Relaxed surfaces of W2V2O11 (Pbam)

Miller indices refer to the conventional cell with roughly a = 16.4 Å, b = 7.8 Å, c = 3.7 Å. A slab's termination, or an adsorbate's site, needn't be the most stable one. Unless it was free, the lattice is the bulk crystal's, which may come from another functional.

A (100) slab (22 O, 4 V and 4 W atoms), relaxed in r2SCAN with the first 13 atoms held:
30
Lattice="3.6316 0 0 0 7.6571 0 0 0 30.2117" pbc="T T F"
O 0 1.143 12.788
O 1.816 3.023 12.815
W 1.816 4.793 12.969
W 1.816 0.964 13.397
O 0 4.972 13.577
O 1.816 6.852 13.551
O 1.816 1.467 15.018
O 1.816 4.623 15.194
V 0 4.904 15.701
O 0 6.366 16.233
O 0 3.829 17.095
O 0 1.291 17.957
V 0 2.753 18.489
O 0 7.359 6.583
O 1.816 1.495 7.484
V 0 0.918 7.555
O 0 0.167 9.181
O 0 2.606 10.144
V 0 1.124 10.648
O 1.816 0.827 11.154
O 1.816 5.294 11.348
O 1.816 3.03 18.984
O 1.816 6.486 18.978
O 0 2.761 20.619
W 1.816 6.734 20.645
O 1.816 0.875 20.827
W 1.816 2.938 21.227
O 1.816 4.743 21.24
O 0 6.574 21.19
O 1.816 2.622 22.89

A (110) slab (44 O, 8 V and 8 W atoms), relaxed in r2SCAN with the first 22 atoms held:
60
Lattice="3.6316 0 0 0 17.4208 0 0 0 29.3055" pbc="T T F"
W 1.816 4.581 12.161
O 1.816 2.904 12.422
O 1.816 13.223 12.371
O 1.816 16.063 12.763
V 0 16.642 12.792
O 0 10.6 13.114
O 1.816 5.22 13.818
O 0 14.764 13.787
O 0 0.341 13.872
W 1.816 14.139 13.893
O 1.816 7.883 14.248
O 1.816 12.904 15.058
O 0 3.024 15.434
W 1.816 6.647 15.412
O 0 6.022 15.519
O 1.816 15.566 15.487
O 0 10.187 16.191
V 0 4.145 16.513
O 1.816 4.724 16.542
O 1.816 0.462 16.884
O 1.816 7.564 16.934
W 1.816 16.205 17.144
O 1.816 3.547 7.227
O 1.816 12.215 8.504
O 0 16.353 8.644
W 1.816 2.873 8.776
O 0 2.279 8.907
O 1.816 0.841 9.165
O 0 6.854 9.276
V 0 0.255 9.455
O 1.816 4.168 9.949
O 1.816 14.467 9.973
W 1.816 12.756 10.115
O 0 12.278 10.651
V 0 6.993 10.831
O 1.816 10.694 11.087
O 0 8.671 11.204
O 0 17.408 11.158
O 1.816 6.575 11.299
V 0 10.456 11.564
O 0 4.975 11.685
O 0 15.812 17.621
V 0 10.331 17.741
O 1.816 14.212 18.007
O 0 3.378 18.148
O 0 12.115 18.101
O 1.816 10.092 18.219
V 0 13.793 18.475
O 0 8.509 18.654
W 1.816 8.03 19.19
O 1.816 6.319 19.332
O 1.816 16.619 19.356
V 0 3.111 19.85
O 0 13.932 20.03
O 1.816 2.524 20.141
O 0 1.087 20.398
W 1.816 0.492 20.529
O 0 4.433 20.661
O 1.816 8.571 20.801
O 1.816 17.24 22.078

A (101) slab (66 O, 12 V and 12 W atoms), relaxed in r2SCAN with the first 36 atoms held:
90
Lattice="7.6571 0 0 0 16.0637 0 0 0 25.2563" pbc="T T F"
O 3.023 3.863 10.776
W 4.793 4.013 10.811
O 2.685 11.869 10.77
W 0.964 4.429 10.908
O 6.852 4.579 10.942
O 6.514 12.637 10.949
O 1.467 6.009 11.274
O 4.623 6.18 11.314
V 6.582 14.706 11.429
O 5.12 15.224 11.549
O 0 0 11.744
O 2.537 0.839 11.939
V 1.075 1.358 12.059
O 3.034 9.884 12.174
O 6.19 10.055 12.213
O 1.143 3.426 12.539
O 0.805 11.484 12.545
W 6.693 11.634 12.58
O 4.972 4.195 12.717
W 2.864 12.051 12.676
O 4.634 12.201 12.711
O 2.361 13.63 13.043
O 6.862 13.801 13.083
V 4.904 6.264 13.197
O 6.366 6.782 13.318
O 3.829 7.621 13.513
O 1.291 8.461 13.707
V 2.753 8.979 13.828
O 0.795 1.441 13.942
O 5.296 1.613 13.982
O 3.023 3.042 14.314
W 4.793 3.192 14.349
O 2.685 11.048 14.308
W 0.964 3.608 14.445
O 6.852 3.758 14.48
O 6.514 11.816 14.486
O 6.668 5.18 6.493
O 2.753 13.001 7.1
O 6.624 13.891 7.403
O 7.391 1.046 7.888
O 4.915 15.94 8.019
O 2.216 2.058 8.125
W 6.843 5.62 8.124
V 6.434 15.575 8.059
O 0.518 6.683 8.191
O 6.608 11.147 8.33
O 5.608 7.034 8.519
V 0.761 2.287 8.646
O 2.915 10.682 8.556
W 2.892 12.448 8.699
O 0.53 4.127 8.853
W 6.728 12.719 8.914
O 3.061 6.282 8.993
O 5.295 4.587 9.129
O 0.934 12.839 9.057
O 4.652 12.919 9.063
O 6.847 14.886 9.623
V 4.292 6.985 9.665
O 3.871 8.657 9.989
O 1.23 9.334 10.248
O 0.77 2.153 10.398
V 2.68 9.894 10.376
O 5.282 2.375 10.798
O 1.454 5.247 14.458
O 4.599 5.469 14.858
V 6.509 13.791 14.88
O 5.059 14.351 15.008
O 0.043 15.028 15.267
V 0.464 0.637 15.591
O 3.018 8.799 15.633
O 1.466 3.034 16.127
O 0.823 10.766 16.193
O 4.763 10.846 16.199
O 6.89 1.34 16.263
W 2.899 10.966 16.342
O 4.358 3.495 16.403
V 4.59 5.334 16.61
W 6.72 11.237 16.557
O 1.779 0.587 16.738
O 6.743 13.003 16.7
O 2.779 12.538 16.926
O 4.346 0.938 17.065
W 3.015 2.001 17.132
O 6.045 5.564 17.131
O 1.086 7.745 17.237
V 2.605 8.11 17.197
O 3.562 6.575 17.368
O 2.795 9.794 17.853
O 6.582 10.684 18.156
O 2.84 2.442 18.763

A (211) slab (88 O, 16 V and 16 W atoms), relaxed in r2SCAN with the first 66 atoms held:
120
Lattice="8.4746 0 0 3.1125 16.9682 0 0 0 29.9454" pbc="T T F"
O 0 0 11.685
O 3.062 12.254 11.862
W 1.649 4.279 12.149
O 5.075 10.369 12.107
O 10.091 14.712 12.149
O 6.048 4.416 12.29
O 2.723 9.065 12.529
V 0.972 1.107 12.649
O 3.51 3.402 12.738
W 4.922 12.448 12.9
O 8.998 12.645 12.899
O 2.293 0.374 13.021
O 2.104 5.691 12.975
O 5.563 1.672 13.069
V 5.987 6.386 13.084
O 5.015 7.85 13.198
V 4.044 9.313 13.312
O 4.468 14.027 13.328
O 7.927 10.008 13.422
O 7.738 15.325 13.375
O 1.033 3.054 13.498
W 5.109 3.251 13.497
O 6.521 12.297 13.659
V 9.059 14.592 13.747
O 7.308 6.634 13.868
O 3.982 11.283 14.107
O 8.415 0.987 14.248
W 8.382 11.42 14.248
O 4.955 5.33 14.29
O 6.969 3.446 14.535
O 10.031 15.699 14.711
O 9.98 10.985 14.887
O 3.519 9.1 15.133
W 8.568 3.01 15.175
O 8.535 13.443 15.175
O 4.492 3.147 15.316
O 9.641 7.796 15.555
V 11.003 16.806 15.675
O 1.953 2.133 15.764
W 3.366 11.179 15.926
O 7.442 11.376 15.925
O 9.022 4.422 16.001
O 3.849 16.073 16.047
O 4.007 0.403 16.095
V 4.431 5.117 16.11
O 3.459 6.581 16.224
V 2.487 8.044 16.338
O 6.371 8.739 16.448
O 2.912 12.758 16.354
O 6.182 14.056 16.401
O 7.951 1.785 16.524
W 3.552 1.982 16.523
O 4.965 11.028 16.685
V 7.503 13.323 16.773
O 5.752 5.365 16.894
O 2.426 10.014 17.133
O 3.399 4.061 17.316
W 6.825 10.151 17.274
O 9.971 16.686 17.274
O 5.413 2.176 17.561
O 8.475 14.43 17.737
O 8.424 9.716 17.913
W 7.011 1.741 18.201
O 1.963 7.831 18.158
O 6.978 12.174 18.201
O 2.936 1.878 18.342
O 2.617 13.827 6.88
W 3.025 13.69 8.521
O 6.93 14.203 8.564
O 4.672 13.046 8.673
O 6.956 5.782 8.969
O 6.401 11.105 9.349
O 10.35 12.541 9.352
O 11.244 15.252 9.415
O 8.36 8.053 9.749
O 5.588 8.491 9.674
O 3.806 10.414 9.665
W 6.548 12.956 9.661
V 6.963 7.336 9.798
O 6.865 2.991 9.867
O 4.637 4.524 9.975
W 6.315 4.533 10.315
V 5.218 10.09 10.256
O 8.137 12.885 10.521
O 9.126 16.712 10.573
V 10.443 15.945 10.944
O 9.524 10.546 11.104
O 8.746 4.806 11.226
W 9.872 12.183 11.205
O 5.515 13.132 11.165
O 6.542 6.585 11.327
O 1.468 2.304 11.412
V 9.497 15.563 18.628
O 7.477 3.184 18.94
O 5.943 10.117 18.994
O 10.847 14.881 18.998
O 8.267 6.392 19.065
W 10.25 9.865 19.13
O 0.299 0.848 19.218
V 2.989 4.046 19.202
O 4.502 12.48 19.282
O 5.953 0.421 19.497
V 9.669 6.972 19.466
V 5.896 11.814 19.541
O 5.971 16.536 19.478
O 9.643 11.391 19.626
W 2.008 1.109 19.718
O 2.386 5.615 19.7
O 3.363 9.861 19.762
O 4.384 3.876 19.894
O 1.868 2.98 20.152
O 9.479 8.527 20.321
O 8.513 15.137 20.253
O 6.679 12.664 20.952
W 7.791 16.897 21.044
O 3.299 1.153 21.266
V 7.699 14.002 21.441
O 6.914 15.511 22.016
O 5.754 0.44 22.234
O 8.704 13.511 22.534

A (100) slab (22 O, 4 V and 4 W atoms), relaxed in r2SCAN:
30
Lattice="3.6316 0 0 0 7.6571 0 0 0 29.9607" pbc="T T F"
O 1.816 0.483 7.011
O 0 4.727 8.225
W 1.816 1.085 8.599
O 0 1.782 8.683
O 1.816 3.096 9.439
V 0 3.68 9.373
O 1.816 7.392 9.632
O 0 4.601 10.918
O 0 2.226 11.998
V 0 3.733 12.439
O 1.816 4.054 12.92
O 1.816 7.367 13.135
O 0 3.796 14.581
O 1.816 1.919 14.684
W 1.816 0.139 14.772
W 1.816 3.968 15.189
O 1.816 5.748 15.276
O 0 7.624 15.379
O 1.816 3.539 16.826
O 1.816 0.226 17.041
V 0 7.562 17.522
O 0 6.055 17.962
O 0 0.772 19.043
O 1.816 3.563 20.329
O 1.816 6.924 20.522
V 0 7.509 20.588
O 0 5.611 21.278
W 1.816 4.914 21.362
O 0 0.899 21.735
O 1.816 4.312 22.949

A (111) slab (88 O, 16 V and 16 W atoms), relaxed in r2SCAN with the first 44 atoms held:
120
Lattice="8.4746 0 0 1.5563 15.9881 0 0 0 27.5461" pbc="T T F"
O 4.468 14.084 11.51
O 1.496 2.127 11.67
O 2.723 9.061 11.665
V 9.059 14.719 11.815
W 1.649 4.29 12.197
O 6.521 12.448 12.162
O 6.048 4.451 12.309
V 4.044 9.453 12.387
O 7.927 10.156 12.363
O 0 0 12.552
O 5.015 7.994 12.552
O 2.104 5.832 12.741
V 5.987 6.535 12.717
O 3.982 11.537 12.794
O 3.51 3.54 12.941
W 8.382 11.699 12.906
V 0.972 1.269 13.289
O 7.308 6.928 13.439
O 8.535 13.861 13.434
O 5.563 1.904 13.594
O 1.506 11.392 13.617
W 5.109 3.535 13.715
O 2.293 0.62 13.793
O 1.033 3.342 13.753
O 4.955 5.727 14.101
O 3.519 9.588 14.214
O 6.182 14.695 14.522
W 3.366 11.78 14.6
O 7.442 11.973 14.562
O 6.969 3.923 14.698
O 2.912 13.411 14.722
O 8.415 1.454 14.881
O 1.167 8.387 14.876
V 7.503 14.045 15.026
W 8.568 3.616 15.409
O 4.965 11.775 15.374
O 4.492 3.778 15.521
V 2.487 8.779 15.598
O 6.371 9.483 15.574
O 3.459 7.321 15.763
O 8.475 15.315 15.763
V 4.431 5.862 15.928
O 0.548 5.159 15.952
O 2.426 10.864 16.006
O 6.296 12.892 6.728
O 3.044 5.53 7.689
O 8.195 7.508 7.672
O 3.828 2.055 7.768
O 8.158 0.007 7.927
O 2.502 13.535 8.25
W 6.783 12.373 8.267
O 4.138 9.744 8.428
O 6.792 10.569 8.414
O 3.123 2.788 8.536
O 8.324 13.157 8.733
V 2.308 15.258 8.801
O 1.289 10.952 8.875
O 7.885 5.213 9.149
O 5.99 8.001 9.131
V 7.701 7.15 9.153
O 1.994 0.418 9.337
W 3.525 5.167 9.277
V 5.455 9.584 9.265
O 5.241 4.473 9.407
O 5.507 12.775 9.501
W 1.644 12.454 9.558
O 3.525 6.631 10.141
O 8.772 7.834 10.131
V 2.594 1.866 10.187
O 7.158 2.741 10.337
O 1.62 14.646 10.304
O 2.42 4.019 10.426
W 6.862 4.429 10.408
O 3.144 12.053 10.447
O 4.004 1.529 10.76
O 6.481 6.362 11.013
O 5.106 10.249 10.964
W 4.93 12.473 11.334
O 9.059 12.639 11.298
O 7.734 15.365 11.317
O 8.506 4.638 11.603
W 6.742 11.027 16.137
V 7.76 0.678 16.321
O 1.937 2.899 16.257
O 7.059 13.267 16.682
O 5.708 6.194 16.761
O 8.431 10.733 16.829
O 7.841 2.774 17.052
W 3.386 3.302 17.238
O 3.218 5.225 17.241
O 0.702 0.293 17.37
O 6.272 0.955 17.425
O 1.964 8.688 17.374
O 4.497 13.727 17.622
O 5.858 11.323 17.73
O 3.501 1.228 17.832
O 7.901 7.848 17.844
W 1.585 10.893 17.904
O 5.173 3.364 17.99
V 5.905 13.257 18.131
O 1.316 12.502 18.357
V 5.019 0.552 18.543
V 0.801 8.079 18.542
O 3.318 10.696 18.609
W 1.537 1.261 18.736
W 6.807 2.821 18.734
O 2.216 3.104 18.918
O 6.606 14.919 18.862
V 2.488 5.054 18.98
O 1.398 6.495 19.136
O 9.259 9.817 19.216
O 8.407 1.797 19.404
O 7.203 4.21 19.606
O 5.762 1.6 19.797
O 5.685 12.593 19.786
O 2.082 0.215 19.942
W 4.739 10.942 19.851
O 3.691 5.21 19.958
O 5.75 9.571 19.979
O 3.918 11.03 21.341

A (001) slab (66 O, 12 V and 12 W atoms), relaxed in r2SCAN with the first 46 atoms held:
90
Lattice="7.6571 0 0 0 15.6478 0 0 0 25.6349" pbc="T T F"
O 0.795 1.901 11.002
O 5.296 2.077 11.002
O 3.023 3.544 11.002
W 4.793 3.698 11.002
W 0.964 4.126 11.002
O 6.852 4.28 11.002
O 1.467 5.747 11.002
O 4.623 5.923 11.002
O 3.034 9.725 11.002
O 6.19 9.901 11.002
O 0.805 11.368 11.002
W 6.693 11.522 11.002
W 2.864 11.949 11.002
O 4.634 12.104 11.002
O 2.361 13.571 11.002
O 6.862 13.747 11.002
O 0 0 12.817
O 2.537 0.862 12.817
V 1.075 1.394 12.817
O 1.143 3.517 12.817
O 4.972 4.306 12.817
V 4.904 6.43 12.817
O 6.366 6.962 12.817
O 3.829 7.824 12.817
O 1.291 8.686 12.817
V 2.753 9.218 12.817
O 2.685 11.341 12.817
O 6.514 12.13 12.817
V 6.582 14.254 12.817
O 5.12 14.786 12.817
O 0.795 1.901 14.633
O 5.296 2.077 14.633
O 3.023 3.544 14.633
W 4.793 3.698 14.633
W 0.964 4.126 14.633
O 6.852 4.28 14.633
O 1.467 5.747 14.633
O 4.623 5.923 14.633
O 3.034 9.725 14.633
O 6.19 9.901 14.633
O 0.805 11.368 14.633
W 6.693 11.522 14.633
W 2.864 11.949 14.633
O 4.634 12.104 14.633
O 2.361 13.571 14.633
O 6.862 13.747 14.633
O 2.815 11.492 5.455
O 6.643 11.98 5.455
W 2.977 11.286 7.132
W 6.806 12.186 7.132
O 0.939 11.733 7.342
O 4.767 11.739 7.342
O 2.98 9.518 7.387
O 6.808 13.953 7.387
O 2.291 1.061 8.864
O 6.12 6.763 8.864
O 7.332 0.284 9.105
O 3.504 7.54 9.105
O 0.974 3.444 9.168
O 4.802 4.38 9.168
O 2.743 11.305 9.199
O 6.572 12.167 9.199
V 0.893 1.631 9.285
V 4.722 6.193 9.285
O 1.163 8.813 9.275
V 2.69 9.117 9.286
V 6.518 14.355 9.286
O 4.992 14.659 9.275
V 1.139 1.293 16.349
V 4.967 6.531 16.349
O 2.665 0.989 16.36
O 1.085 3.481 16.436
O 4.914 4.343 16.436
O 6.494 6.835 16.36
V 2.935 9.455 16.35
V 6.764 14.016 16.35
O 4.154 8.107 16.53
O 2.855 11.268 16.467
O 6.683 12.204 16.467
O 0.325 15.364 16.53
O 1.537 8.885 16.771
O 5.366 14.587 16.771
O 0.849 1.694 18.248
O 4.677 6.13 18.248
O 2.89 3.909 18.293
O 6.718 3.915 18.293
W 0.851 3.462 18.503
W 4.68 4.362 18.503
O 1.014 3.668 20.18
O 4.842 4.156 20.18

A (001) slab (66 O, 12 V and 12 W atoms), relaxed in r2SCAN with the first 30 atoms held:
90
Lattice="7.6571 0 0 0 15.6478 0 0 0 23.8191" pbc="T T F"
O 0 0 11.002
O 2.537 0.862 11.002
V 1.075 1.394 11.002
O 1.143 3.517 11.002
O 4.972 4.306 11.002
V 4.904 6.43 11.002
O 6.366 6.962 11.002
O 3.829 7.824 11.002
O 1.291 8.686 11.002
V 2.753 9.218 11.002
O 2.685 11.341 11.002
O 6.514 12.13 11.002
V 6.582 14.254 11.002
O 5.12 14.786 11.002
O 0.795 1.901 12.817
O 5.296 2.077 12.817
O 3.023 3.544 12.817
W 4.793 3.698 12.817
W 0.964 4.126 12.817
O 6.852 4.28 12.817
O 1.467 5.747 12.817
O 4.623 5.923 12.817
O 3.034 9.725 12.817
O 6.19 9.901 12.817
O 0.805 11.368 12.817
W 6.693 11.522 12.817
W 2.864 11.949 12.817
O 4.634 12.104 12.817
O 2.361 13.571 12.817
O 6.862 13.747 12.817
O 0 0 6.996
O 3.829 7.824 6.996
O 2.504 0.982 7.337
O 0.944 3.221 7.29
O 4.773 4.603 7.29
O 6.333 6.842 7.337
O 1.325 8.806 7.337
O 2.885 11.045 7.29
O 6.713 12.427 7.29
O 5.153 14.666 7.337
V 1.011 1.398 7.538
V 4.84 6.426 7.538
V 2.817 9.222 7.538
V 6.646 14.25 7.538
O 5.228 2.173 8.778
O 1.4 5.651 8.778
O 6.257 9.997 8.778
O 2.429 13.475 8.778
W 4.763 3.786 9.012
W 0.935 4.038 9.012
W 6.722 11.61 9.012
W 2.894 11.862 9.012
O 0.702 1.741 9.23
O 2.985 3.577 9.155
O 6.814 4.247 9.155
O 4.53 6.083 9.23
O 3.127 9.565 9.23
O 0.843 11.4 9.155
O 4.672 12.071 9.155
O 6.955 13.907 9.23
O 0 0 14.507
O 3.829 7.824 14.507
V 0.936 1.454 14.642
V 4.765 6.37 14.642
V 2.892 9.278 14.642
V 6.721 14.194 14.642
O 1.304 3.65 14.678
O 5.133 4.173 14.678
O 2.524 11.474 14.678
O 6.353 11.997 14.678
O 2.402 0.992 14.912
O 6.23 6.832 14.912
O 1.427 8.816 14.912
O 5.255 14.656 14.912
O 0.207 2.126 16.183
O 4.035 5.698 16.183
O 3.622 9.95 16.183
O 7.45 13.522 16.183
O 4.276 2.264 16.357
O 0.447 5.56 16.357
O 7.21 10.088 16.357
O 3.382 13.384 16.357
W 0.859 3.913 16.495
W 4.687 3.911 16.495
W 2.97 11.737 16.495
W 6.798 11.735 16.495
O 2.464 3.87 17.256
O 6.292 3.954 17.256
O 1.365 11.693 17.256
O 5.193 11.778 17.256

A (201) slab (88 O, 16 V and 16 W atoms), relaxed in r2SCAN with the first 48 atoms held:
120
Lattice="7.6571 0 0 0 17.2513 0 0 0 27.282" pbc="T T F"
O 0.795 2.489 11.631
O 3.034 11.114 11.631
O 5.296 2.649 11.705
O 6.19 11.274 11.705
V 4.904 7.362 11.89
V 6.582 15.987 11.89
O 6.366 7.844 12.114
O 5.12 16.47 12.114
O 3.023 3.979 12.322
O 0.805 12.605 12.322
W 4.793 4.119 12.387
W 6.693 12.745 12.387
O 0 0 12.477
O 3.829 8.626 12.477
W 0.964 4.507 12.567
O 6.852 4.646 12.632
W 2.864 13.132 12.567
O 4.634 13.272 12.632
O 2.537 0.782 12.84
O 1.291 9.407 12.84
V 1.075 1.264 13.064
V 2.753 9.89 13.064
O 1.467 5.977 13.25
O 2.361 14.603 13.25
O 4.623 6.137 13.324
O 6.862 14.763 13.324
O 1.143 3.19 13.958
O 2.685 11.816 13.958
O 4.972 3.906 14.29
O 6.514 12.532 14.29
O 0.795 0.96 14.925
O 3.034 9.585 14.925
O 5.296 1.12 14.999
O 6.19 9.745 14.999
V 4.904 5.833 15.184
V 6.582 14.458 15.184
O 6.366 6.315 15.408
O 5.12 14.941 15.408
O 3.023 2.45 15.616
O 0.805 11.076 15.616
W 4.793 2.59 15.681
W 6.693 11.216 15.681
O 3.829 7.097 15.771
O 0 15.722 15.771
W 0.964 2.978 15.861
O 6.852 3.117 15.926
W 2.864 11.603 15.861
O 4.634 11.743 15.926
O 2.872 14.933 7.071
O 1.096 6.928 7.458
O 4.675 7.336 7.715
O 6.806 15.956 7.736
O 4.983 4.438 7.964
O 6.637 13.131 8.12
O 2.917 12.559 8.378
O 0.882 4.131 8.487
O 5.48 1.041 8.642
O 5.962 9.614 8.564
V 6.859 0.311 8.746
V 4.617 8.83 8.721
W 2.932 14.358 8.655
W 4.775 5.834 8.9
O 0.45 1.428 9.01
W 0.943 6.167 8.986
O 3.292 10.002 9.023
W 6.569 14.594 8.961
O 2.961 5.768 9.08
O 6.699 6.093 9.149
O 0.936 14.452 9.139
O 4.685 14.787 9.13
O 2.789 2.734 9.629
O 1.728 15.61 9.562
V 1.247 3.007 9.727
O 1.019 11.211 9.766
V 2.564 11.409 9.832
O 1.212 7.465 10.125
O 6.84 16.407 10.144
O 4.622 7.825 10.17
O 2.755 13.32 10.711
O 1.128 4.754 10.752
O 4.894 5.455 10.973
O 6.572 14.09 10.952
V 1.023 17.046 16.242
O 2.501 16.515 16.258
V 2.931 8.483 16.364
O 1.457 4.453 16.545
O 2.349 13.08 16.532
O 1.458 7.977 16.609
O 4.524 4.604 16.686
O 6.98 13.187 16.752
O 1.176 1.713 17.334
O 6.552 10.198 17.448
O 2.769 10.389 17.376
O 4.88 1.798 17.547
O 0.45 16.879 18.09
O 3.542 8.404 18.309
V 4.151 5.052 18.374
V 7.459 13.404 18.485
O 2.562 5.893 18.64
O 4.561 11.867 18.781
O 5.278 6.029 18.886
O 1.305 14.353 18.898
O 3.046 17.241 18.871
W 3.996 1.666 19.146
W 7.079 10.011 19.118
W 3.82 10.347 19.059
V 1.693 16.037 19.135
W 0.779 1.355 19.198
V 2.223 7.509 19.217
O 0.667 8.723 19.21
O 6.313 14.175 19.214
O 4.23 3.578 19.299
O 7.638 11.702 19.375
O 7.112 2.325 19.588
O 2.234 2.248 19.85
O 5.493 9.604 19.924
O 2.685 10.608 20.295
O 4.99 1.105 20.386
O 0.883 17.128 20.37
O 2.649 7.589 20.722
